Computed properties of RaIrNiSe6 (P-6m2)

This crystal was built from RaIrPtO6 (P312; itself a constructed crystal) by replacing O by Se, then replacing Pt by Ni.

r2SCAN: meta-GGA DFT (VASP), gave the structure
HSE06: hybrid DFT (VASP), at the r2SCAN geometry
PBEsol: plane-wave DFT (VASP), relaxed for itself

Computing times, on virtual CPUs of a shared Intel Xeon server
Method | k-points | One run
r2SCAN (VASP) | 6×6×4 | 5.1 min on 2 CPUs
PBEsol (VASP) | 6×6×4 | 2.5 min on 1 CPU
SCAN (VASP) | 6×6×4 | 6 min on 2 CPUs
rMS-RPBEl (VASP) | 6×6×4 | 4.3 min on 4 CPUs
HSE06 (VASP) | 8×8×6 | 37 min on 16 CPUs
One run is the wall time to compute the 9-atom cell from scratch, at fixed geometry with those k-points, plus any analysis of its bands, orbitals and charges, which differs between methods. HSE06 (VASP) takes its exact exchange from every second k-point along each axis.

The cell's proportions changed by 26% as it relaxed. The properties listed below are for a state with no moment on Ni. HSE06 tends to make a metal's bands too wide and its moments too large, so a GGA is often nearer to measurement. The density of states is a broadened average over interpolated bands, and can be 20% or more from the value at the Fermi level itself. A review of the runs doubts the formation energy, volume per atom and density of states from r2SCAN (VASP), SCAN (VASP), rMS-RPBEl (VASP), HSE06 (VASP) and PET-MAD-S 1.6, as the cell's symmetry or starting geometry may have kept it from a lower structure.

Property | Method and value
Formation energy (eV/atom) | r2SCAN gives −0.516, PBEsol gives −0.452
Volume per atom (Å³) | r2SCAN gives 26.77, PBEsol gives 25.42
Density of states at E_F (states/eV per atom) | r2SCAN gives 0.43, HSE06 gives 0.29, PBEsol gives 0.50

It has no band gap in r2SCAN, and the states at the Fermi level are mainly Se p and Ni d. It has none in HSE06 either.

At 0 K, the machine-learned potential PET-MAD-S 1.6 finds it unstable, with imaginary vibration at the zone centre (down to 37i cm⁻¹).

The crystal is hexagonal (P-6m2). Its primitive cell in JSON:
{"lattice_angstrom": [[6.5284, 0.0, 0.0], [-3.2642, 5.6537, 0.0], [0.0, 0.0, 6.5281]], "species": ["Se", "Se", "Se", "Se", "Se", "Se", "Ir", "Ni", "Ra"], "fractional": [[0.4967, 0.9934, 0.7343], [0.0066, 0.5033, 0.7343], [0.4967, 0.5033, 0.7343], [0.0066, 0.5033, 0.2657], [0.4967, 0.9934, 0.2657], [0.4967, 0.5033, 0.2657], [0.6667, 0.3333, 0.5], [0.3333, 0.6667, 0.5], [0.0, 0.0, 0.0]]}